Relaxed structures: R-3m Ba2PCl(10-14) on Fd-3m Si(111)

3 cells of Ba2PCl(10-14) on 10 of Si(111), with [3-2-1-1] along [2-31]; the film is strained by +2.0% and −2.0% in the plane and +0.3% along its normal. The learned potential PET-MAD placed the film on the substrate, for up to three pairs of terminations. DFT then relaxed up to 6 Å on each side of the interface, with the rest of the substrate held and the rest of the film rigid, and the same atoms of each slab alone.

The interface (42 Ba, 21 Cl, 10 H, 21 P and 160 Si atoms), relaxed in r2SCAN+rVV10:
254
Lattice="-1.9202 9.9774 0 -11.5209 -6.6516 0 0 0 60.48" pbc="T T F"
H -11.509 -6.646 6.924
H -9.589 -3.32 6.924
H -5.749 -3.32 6.924
H -11.509 0.006 6.924
H -7.669 0.006 6.924
H -3.829 0.006 6.924
H -9.589 3.332 6.924
H -5.749 3.332 6.924
H -1.909 3.332 6.924
H -3.829 6.657 6.924
Si -11.512 -6.648 8.418
Si -9.592 -3.322 8.418
Si -5.752 -3.322 8.418
Si -11.512 0.004 8.418
Si -7.672 0.004 8.418
Si -3.832 0.004 8.418
Si -9.592 3.33 8.418
Si -5.752 3.33 8.418
Si -1.911 3.33 8.418
Si -3.832 6.656 8.418
Si -11.513 -2.215 9.174
Si -7.673 -2.215 9.174
Si -9.593 1.111 9.174
Si -5.753 1.111 9.174
Si -1.913 1.111 9.174
Si -11.513 4.437 9.174
Si -7.673 4.437 9.174
Si -3.833 4.437 9.174
Si -5.753 7.763 9.174
Si -1.913 7.763 9.174
Si -11.512 -2.214 11.523
Si -7.671 -2.214 11.523
Si -9.591 1.112 11.523
Si -5.751 1.112 11.523
Si -1.911 1.112 11.523
Si -11.512 4.438 11.523
Si -7.671 4.438 11.523
Si -3.831 4.438 11.523
Si -5.751 7.764 11.523
Si -1.911 7.764 11.523
Si -11.511 -4.431 12.303
Si -9.591 -1.106 12.303
Si -5.751 -1.106 12.303
Si -11.511 2.22 12.303
Si -7.671 2.22 12.303
Si -3.831 2.22 12.303
Si -9.591 5.546 12.303
Si -5.751 5.546 12.303
Si -1.911 5.546 12.303
Si -3.831 8.872 12.303
Si -11.521 -4.434 14.649
Si -7.681 -4.434 14.649
Si -9.601 -1.109 14.649
Si -5.76 -1.109 14.649
Si -1.92 -1.109 14.649
Si -11.521 2.217 14.649
Si -7.681 2.217 14.649
Si -3.84 2.217 14.649
Si -5.76 5.543 14.649
Si -1.92 5.543 14.649
Si -9.601 -3.326 15.433
Si -5.76 -3.326 15.433
Si -11.521 0 15.433
Si -7.681 0 15.433
Si -3.84 0 15.433
Si 0 0 15.433
Si -9.601 3.326 15.433
Si -5.76 3.326 15.433
Si -1.92 3.326 15.433
Si -3.84 6.652 15.433
Si -9.601 -3.326 17.785
Si -5.76 -3.326 17.785
Si -11.521 0 17.785
Si -7.681 0 17.785
Si -3.84 0 17.785
Si 0 0 17.785
Si -9.601 3.326 17.785
Si -5.76 3.326 17.785
Si -1.92 3.326 17.785
Si -3.84 6.652 17.785
Si -9.601 -5.543 18.569
Si -11.521 -2.217 18.569
Si -7.681 -2.217 18.569
Si -3.84 -2.217 18.569
Si -9.601 1.109 18.569
Si -5.76 1.109 18.569
Si -1.92 1.109 18.569
Si -7.681 4.434 18.569
Si -3.84 4.434 18.569
Si -1.92 7.76 18.569
Si -9.601 -5.543 20.921
Si -11.521 -2.217 20.921
Si -7.681 -2.217 20.921
Si -3.84 -2.217 20.921
Si -9.601 1.109 20.921
Si -5.76 1.109 20.921
Si -1.92 1.109 20.921
Si -7.681 4.434 20.921
Si -3.84 4.434 20.921
Si -1.92 7.76 20.921
Si -11.521 -4.434 21.704
Si -7.681 -4.434 21.704
Si -9.601 -1.109 21.704
Si -5.76 -1.109 21.704
Si -1.92 -1.109 21.704
Si -11.521 2.217 21.704
Si -7.681 2.217 21.704
Si -3.84 2.217 21.704
Si -5.76 5.543 21.704
Si -1.92 5.543 21.704
Si -11.521 -4.434 24.056
Si -7.681 -4.434 24.056
Si -9.601 -1.109 24.056
Si -5.76 -1.109 24.056
Si -1.92 -1.109 24.056
Si -11.521 2.217 24.056
Si -7.681 2.217 24.056
Si -3.84 2.217 24.056
Si -5.76 5.543 24.056
Si -1.92 5.543 24.056
Si -9.601 -3.326 24.84
Si -5.76 -3.326 24.84
Si -11.521 0 24.84
Si -7.681 0 24.84
Si -3.84 0 24.84
Si 0 0 24.84
Si -9.601 3.326 24.84
Si -5.76 3.326 24.84
Si -1.92 3.326 24.84
Si -3.84 6.652 24.84
Si -9.601 -3.355 27.156
Si -11.539 0.019 27.181
Si -7.661 0.011 27.177
Si -3.858 0 27.204
Si -9.543 3.343 27.232
Si -1.941 3.332 27.192
Si -7.65 6.642 27.17
Si -3.879 6.651 27.221
Si -1.921 9.948 27.202
Si -5.72 3.309 27.251
Si -7.676 -2.232 27.82
Si -11.512 -2.22 27.862
Si -9.596 1.089 27.938
Si -1.915 1.11 27.94
Si -3.876 -2.194 28.036
Si -11.518 4.414 27.953
Si -7.607 4.466 28.049
Si -1.952 7.729 28.001
Si -5.765 1.082 28.065
Si -3.812 4.458 28.092
Si -7.729 -2.304 30.116
Si -11.496 -2.183 30.202
Si -2.012 1.063 30.309
Si -9.598 1.207 30.301
Si -11.461 4.33 30.328
Si -3.912 -2.149 30.411
Si -5.85 1.081 30.449
Si -7.565 4.523 30.429
Si -1.98 7.755 30.35
Si -3.744 4.412 30.502
Si -11.545 -4.476 30.626
Si -9.554 -1.082 30.83
Si -7.687 -4.425 31.06
Si -6.035 -1.224 31.227
Si -1.974 -1.087 31.186
Si -11.552 2.146 31.155
Si -3.881 2.139 31.213
Si -7.717 2.309 31.191
Si -1.704 5.574 31.295
Si -5.539 5.723 31.38
Ba -9.975 -3.521 33.289
P -6.987 -1.653 33.322
P -12.191 -1.075 33.373
P -5.117 6.379 33.544
Ba -9.256 0.805 33.68
Ba -7.861 4.955 33.734
Ba -4.154 -0.294 33.75
Ba -3.275 3.851 33.849
Ba -2.039 8.425 33.806
Cl -1.213 1.46 34.235
Cl -6.035 2.426 34.295
Cl -10.707 3.718 34.3
Ba -7.259 -1.951 36.576
Ba -11.873 -1.004 36.772
Ba -4.857 6.75 36.802
Cl -10.171 -3.753 36.976
P -4.487 -0.554 37.005
P -9.126 0.501 36.954
Cl -7.82 5.058 37.045
P -2.075 8.198 37.034
Cl -3.257 3.893 37.112
Ba -1.718 0.961 37.238
Ba -6.305 2.043 37.232
Ba -10.809 3.171 37.254
Ba -4.497 -0.437 40.226
Ba -8.978 0.672 40.226
Ba -1.937 8.432 40.226
Cl -7.46 -2.23 40.333
Cl -11.941 -1.122 40.333
P -1.704 1.095 40.334
P -6.184 2.204 40.334
P -10.664 3.312 40.334
Cl -4.9 6.638 40.333
Ba -10.426 -4.025 40.441
Ba -3.386 3.736 40.441
Ba -7.866 4.844 40.441
Ba -1.601 1.282 43.499
Ba -6.081 2.391 43.499
Ba -10.562 3.499 43.499
P -10.328 -3.837 43.607
Cl -4.564 -0.511 43.607
Cl -9.044 0.598 43.607
P -3.287 3.923 43.607
P -7.768 5.031 43.607
Cl -2.004 8.358 43.607
Ba -7.53 -2.306 43.714
Ba -12.01 -1.197 43.714
Ba -4.97 6.563 43.714
Ba -10.225 -3.65 46.773
Ba -3.185 4.11 46.773
Ba -7.665 5.218 46.773
P -7.431 -2.118 46.881
P -11.912 -1.01 46.881
Cl -1.667 1.208 46.881
Cl -6.148 2.317 46.881
Cl -10.628 3.425 46.881
P -4.871 6.751 46.881
Ba -4.633 -0.586 46.988
Ba -9.114 0.522 46.988
Ba -2.073 8.282 46.988
Ba -7.345 -1.947 50.049
Ba -11.825 -0.839 50.049
Ba -4.784 6.922 50.049
Cl -10.327 -3.752 50.198
P -4.558 -0.424 50.164
P -9.039 0.684 50.164
Ba -1.769 1.098 50.248
Ba -6.25 2.207 50.248
Ba -10.73 3.315 50.248
Cl -3.287 4.008 50.198
Cl -7.767 5.117 50.198
P -1.998 8.444 50.164
Ba -4.463 -0.255 53.288
Ba -8.943 0.853 53.288
P -1.675 1.297 53.346
P -6.155 2.406 53.346
P -10.636 3.515 53.346
Ba -1.903 8.613 53.288
Cl -7.471 -2.12 53.357
Cl -11.951 -1.011 53.357
Cl -4.911 6.749 53.357
Ba -10.465 -3.955 53.465
Ba -3.425 3.805 53.465
Ba -7.905 4.914 53.465

The strained slab of R-3m Ba2PCl(10-14) alone (42 Ba, 21 Cl and 21 P atoms), relaxed in r2SCAN+rVV10:
84
Lattice="-1.9202 9.9774 0 -11.5209 -6.6516 0 0 0 33.6" pbc="T T F"
Ba -10.228 -3.788 6.958
Ba -3.186 3.973 6.959
Ba -7.667 5.081 6.958
P -7.49 -2.382 7.073
P -11.97 -1.273 7.074
Ba -4.696 -0.824 7.111
Ba -9.175 0.285 7.112
Cl -1.691 1.055 7.054
Cl -6.177 2.161 7.054
Cl -10.657 3.27 7.054
P -4.93 6.487 7.073
Ba -2.135 8.046 7.112
Cl -10.357 -3.971 10.21
Ba -7.394 -2.17 10.179
Ba -11.874 -1.061 10.179
Cl -3.316 3.789 10.21
Cl -7.796 4.898 10.21
Ba -4.834 6.699 10.179
P -4.602 -0.638 10.252
P -9.082 0.47 10.253
P -2.042 8.23 10.253
Ba -1.81 0.888 10.35
Ba -6.29 1.997 10.35
Ba -10.771 3.105 10.35
Ba -4.527 -0.478 13.419
Ba -9.008 0.631 13.419
Ba -1.967 8.391 13.419
Cl -7.49 -2.271 13.527
Cl -11.971 -1.162 13.527
P -1.734 1.055 13.527
P -6.214 2.163 13.527
P -10.694 3.272 13.527
Cl -4.93 6.598 13.527
Ba -10.456 -4.065 13.634
Ba -3.416 3.695 13.634
Ba -7.896 4.804 13.634
Ba -1.631 1.242 16.693
Ba -6.111 2.35 16.693
Ba -10.592 3.459 16.693
P -10.358 -3.878 16.801
Cl -4.594 -0.552 16.8
Cl -9.074 0.557 16.8
P -3.317 3.882 16.801
P -7.798 4.991 16.801
Cl -2.034 8.317 16.8
Ba -7.56 -2.346 16.908
Ba -12.04 -1.237 16.908
Ba -5 6.523 16.908
Ba -10.255 -3.691 19.966
Ba -3.215 4.069 19.966
Ba -7.695 5.178 19.966
P -7.462 -2.159 20.074
P -11.942 -1.05 20.074
Cl -1.698 1.168 20.074
Cl -6.178 2.276 20.074
Cl -10.658 3.385 20.074
P -4.901 6.71 20.074
Ba -4.663 -0.627 20.181
Ba -9.144 0.482 20.181
Ba -2.103 8.242 20.181
Ba -7.375 -1.988 23.243
Ba -11.855 -0.879 23.243
Ba -4.814 6.881 23.243
Cl -10.357 -3.792 23.391
P -4.588 -0.465 23.358
P -9.069 0.644 23.358
Ba -1.799 1.058 23.442
Ba -6.28 2.166 23.442
Ba -10.76 3.275 23.442
Cl -3.317 3.968 23.391
Cl -7.797 5.077 23.391
P -2.028 8.404 23.358
Ba -4.493 -0.296 26.482
Ba -8.973 0.813 26.482
P -1.705 1.257 26.539
P -6.185 2.365 26.539
P -10.666 3.474 26.539
Ba -1.933 8.573 26.482
Cl -7.501 -2.16 26.55
Cl -11.981 -1.052 26.55
Cl -4.941 6.708 26.55
Ba -10.495 -3.995 26.659
Ba -3.455 3.765 26.659
Ba -7.935 4.874 26.659
